Relaxed structures: P-43m Cu3TaSe4(110) on F-43m ScPtSb(110)

2 cells of Cu3TaSe4(110) on 3 of ScPtSb(110), with [1-10] along [1-1-2]; the film is strained by −2.3% and −2.3% in the plane and +1.9% along its normal. The learned potential PET-MAD placed the film on the substrate, for up to three pairs of terminations. DFT then relaxed up to 6 Å on each side of the interface, with the rest of the substrate held and the rest of the film rigid, and the same atoms of each slab alone.

The interface (30 Cu, 30 Pt, 30 Sb, 30 Sc, 40 Se and 10 Ta atoms), relaxed in r2SCAN+rVV10:
170
Lattice="4.482 6.3384 0 -8.9639 6.3384 0 0 0 56" pbc="T T F"
Sb -6.72 6.236 6.797
Sb -2.238 6.236 6.797
Sb 2.244 6.236 6.797
Sc -2.238 3.084 7.077
Sc -6.72 9.422 7.077
Sc -2.238 9.422 7.077
Pt 0.001 1.497 7.16
Pt -4.481 7.836 7.16
Pt 0.001 7.836 7.16
Sb -4.482 3.183 9.229
Sb 0 3.183 9.229
Pt -2.244 4.739 9.226
Pt 2.238 4.739 9.226
Sc -4.481 6.318 9.21
Sc 0.001 6.318 9.21
Sb -4.482 9.521 9.229
Pt -2.244 11.078 9.226
Sc -4.481 12.657 9.21
Pt 0 1.585 11.461
Sc -2.241 3.169 11.461
Sc 2.241 3.169 11.461
Sb -6.723 6.338 11.461
Sb -2.241 6.338 11.461
Sb 2.241 6.338 11.461
Pt -4.482 7.923 11.461
Pt 0 7.923 11.461
Sc -2.241 9.508 11.461
Sc 0 0 13.702
Sb -4.482 3.169 13.702
Sb 0 3.169 13.702
Pt -6.723 4.754 13.702
Pt -2.241 4.754 13.702
Pt 2.241 4.754 13.702
Sc -4.482 6.338 13.702
Sc 0 6.338 13.702
Sb -4.482 9.508 13.702
Pt 0 1.585 15.943
Sc -2.241 3.169 15.943
Sc 2.241 3.169 15.943
Sb -6.723 6.338 15.943
Sb -2.241 6.338 15.943
Sb 2.241 6.338 15.943
Pt -4.482 7.923 15.943
Pt 0 7.923 15.943
Sc -2.241 9.508 15.943
Sc 0 0 18.184
Sb -4.482 3.169 18.184
Sb 0 3.169 18.184
Pt -6.723 4.754 18.184
Pt -2.241 4.754 18.184
Pt 2.241 4.754 18.184
Sc -4.482 6.338 18.184
Sc 0 6.338 18.184
Sb -4.482 9.508 18.184
Pt 0 1.585 20.425
Sc -2.241 3.169 20.425
Sc 2.241 3.169 20.425
Sb -6.723 6.338 20.425
Sb -2.241 6.338 20.425
Sb 2.241 6.338 20.425
Pt -4.482 7.923 20.425
Pt 0 7.923 20.425
Sc -2.241 9.508 20.425
Pt -2.255 4.757 22.634
Sc -0.008 6.315 22.641
Sc -4.479 12.662 22.648
Sb 0 3.165 22.658
Pt 2.243 4.744 22.666
Pt -6.721 4.758 22.668
Sc -4.489 6.344 22.676
Sb -4.482 9.497 22.694
Sb -0.014 9.498 22.651
Sc -2.284 3.135 24.843
Pt 0.015 1.554 24.859
Sb -2.263 6.34 24.859
Sb -6.729 6.367 24.895
Sb 2.247 6.374 24.869
Pt -0.022 7.868 24.859
Sc -2.22 9.501 24.93
Sc 2.231 3.178 24.951
Pt -4.495 7.907 24.956
Pt -2.326 4.677 26.898
Pt 2.26 4.804 26.989
Pt -2.239 11.059 26.957
Sc -4.483 6.233 27.136
Sc -0.04 6.297 27.059
Sc 0.017 0.061 27.158
Sb -0.105 3.102 27.151
Sb -0.015 9.349 27.265
Sb -4.375 9.421 27.355
Cu -6.786 9.327 28.644
Se -1.898 5.894 29.131
Se -6.96 6.979 29.074
Cu -3.369 7.882 29.148
Se 1.28 4.382 30.662
Ta 0.847 1.979 30.845
Se -5.465 4.303 30.83
Se -1.531 1.569 30.88
Cu -1.092 3.981 30.947
Ta -3.426 5.597 31.018
Cu -5.965 6.592 31.271
Se -3.965 7.967 31.431
Cu -0.519 0.738 32.909
Cu 1.956 3.759 32.942
Cu -4.573 3.866 33.024
Se -2.275 4.671 32.976
Se -7.166 7.683 33.022
Se -0.193 7.804 33.022
Se -4.751 10.967 33
Cu -2.487 7.044 33.091
Se -1.348 1.546 35.02
Se 0.822 4.61 35.023
Se -5.83 4.715 35.02
Ta 3.122 5.44 35.02
Cu 0.873 7.024 35.024
Se -3.66 7.779 35.023
Ta -1.36 8.61 35.02
Cu -3.609 10.193 35.024
Cu -0.281 0.716 37.046
Cu -4.763 3.885 37.046
Cu 1.964 3.884 37.047
Cu -2.518 7.053 37.047
Se -0.226 7.812 37.037
Se -4.708 10.982 37.037
Se -2.468 4.64 37.056
Se -6.95 7.809 37.056
Se -1.419 1.441 39.074
Ta 0.881 2.271 39.071
Cu -1.368 3.855 39.075
Se -5.901 4.61 39.074
Se 0.893 4.715 39.071
Ta -3.601 5.441 39.071
Cu -5.85 7.024 39.075
Se -3.589 7.884 39.071
Cu -0.277 0.715 41.098
Cu -4.759 3.884 41.098
Cu 1.96 3.885 41.097
Se -2.467 4.643 41.088
Cu -2.522 7.054 41.097
Se -6.949 7.812 41.088
Se -0.228 7.809 41.107
Se -4.71 10.979 41.107
Se -1.348 1.546 43.122
Se 0.822 4.61 43.124
Se -5.83 4.715 43.122
Ta 3.122 5.44 43.121
Cu 0.873 7.024 43.126
Se -3.66 7.779 43.124
Ta -1.36 8.61 43.121
Cu -3.609 10.193 43.126
Cu 1.983 3.826 45.105
Cu -2.499 6.995 45.105
Se -0.225 7.808 45.132
Se -4.707 10.977 45.132
Cu -0.351 0.726 45.18
Cu -4.833 3.895 45.18
Se -2.506 4.6 45.197
Se -6.988 7.769 45.197
Se 0.91 4.769 47.054
Se -3.572 7.938 47.054
Se -1.399 1.457 47.235
Ta 0.867 2.266 47.214
Cu -1.355 3.878 47.201
Se -5.881 4.626 47.235
Ta -3.614 5.435 47.214
Cu -5.836 7.048 47.201
Cu 2.301 3.863 48.679
Cu -2.181 7.032 48.679
Se -2.321 4.796 49.219
Se -6.803 7.966 49.219

The strained slab of P-43m Cu3TaSe4(110) alone (30 Cu, 40 Se and 10 Ta atoms), relaxed in r2SCAN+rVV10:
80
Lattice="4.482 6.3384 0 -8.9639 6.3384 0 0 0 33.6" pbc="T T F"
Se -2.367 4.776 6.66
Se -6.849 7.946 6.66
Cu 2.211 3.863 7.139
Cu -2.271 7.032 7.139
Se -1.401 1.456 8.642
Se -5.883 4.626 8.642
Ta 0.866 2.267 8.681
Cu -1.36 3.877 8.671
Ta -3.616 5.436 8.681
Cu -5.842 7.046 8.671
Se 0.897 4.771 8.817
Se -3.585 7.941 8.817
Cu -0.334 0.727 10.69
Cu -4.816 3.897 10.69
Se -2.496 4.592 10.695
Se -6.978 7.761 10.695
Se -0.239 7.806 10.74
Se -4.721 10.975 10.74
Cu 1.966 3.817 10.764
Cu -2.516 6.987 10.764
Se -1.364 1.548 12.748
Se -5.846 4.717 12.748
Ta 3.107 5.442 12.748
Ta -1.375 8.611 12.748
Se 0.807 4.611 12.751
Cu 0.858 7.025 12.752
Se -3.675 7.781 12.751
Cu -3.624 10.195 12.752
Cu -0.296 0.718 14.774
Cu -4.778 3.887 14.774
Cu 1.948 3.886 14.775
Se -2.484 4.642 14.784
Cu -2.534 7.055 14.775
Se -6.966 7.811 14.784
Se -0.242 7.814 14.765
Se -4.724 10.983 14.765
Se -1.434 1.442 16.802
Ta 0.866 2.273 16.799
Cu -1.383 3.856 16.803
Se -5.916 4.611 16.802
Se 0.877 4.717 16.799
Ta -3.616 5.442 16.799
Cu -5.865 7.025 16.803
Se -3.605 7.886 16.799
Cu -0.293 0.717 18.826
Cu -4.775 3.886 18.826
Cu 1.945 3.887 18.825
Se -2.483 4.645 18.816
Cu -2.537 7.056 18.825
Se -6.965 7.814 18.816
Se -0.243 7.811 18.834
Se -4.725 10.98 18.834
Se -1.364 1.548 20.85
Se -5.846 4.717 20.85
Ta 3.107 5.442 20.849
Ta -1.375 8.611 20.849
Se 0.807 4.611 20.852
Cu 0.858 7.025 20.854
Se -3.675 7.781 20.852
Cu -3.624 10.195 20.854
Cu 1.967 3.827 22.833
Cu -2.515 6.997 22.833
Cu -0.366 0.727 22.908
Cu -4.848 3.896 22.908
Se -2.521 4.601 22.925
Se -7.003 7.771 22.925
Se -0.24 7.81 22.86
Se -4.722 10.979 22.86
Se 0.895 4.77 24.782
Se -3.587 7.939 24.782
Ta 0.852 2.267 24.942
Cu -1.37 3.88 24.929
Ta -3.63 5.437 24.942
Cu -5.852 7.049 24.929
Se -1.415 1.459 24.963
Se -5.896 4.628 24.963
Cu 2.285 3.865 26.407
Cu -2.196 7.034 26.407
Se -2.336 4.798 26.947
Se -6.818 7.967 26.947
